Relaxed crystal structures

DySe (Fm-3m), relaxed in PBE:
{"group": "Fm-3m", "cell": {"a": 5.755}, "sites": [["Dy", "4a", 0, 0, 0], ["Se", "4b", 0.5, 0.5, 0.5]]}

LaF3 (Pm-3m), relaxed in PBE:
{"group": "Pm-3m", "cell": {"a": 4.692}, "sites": [["La", "1a", 0, 0, 0], ["F", "3d", 0.5, 0, 0]]}
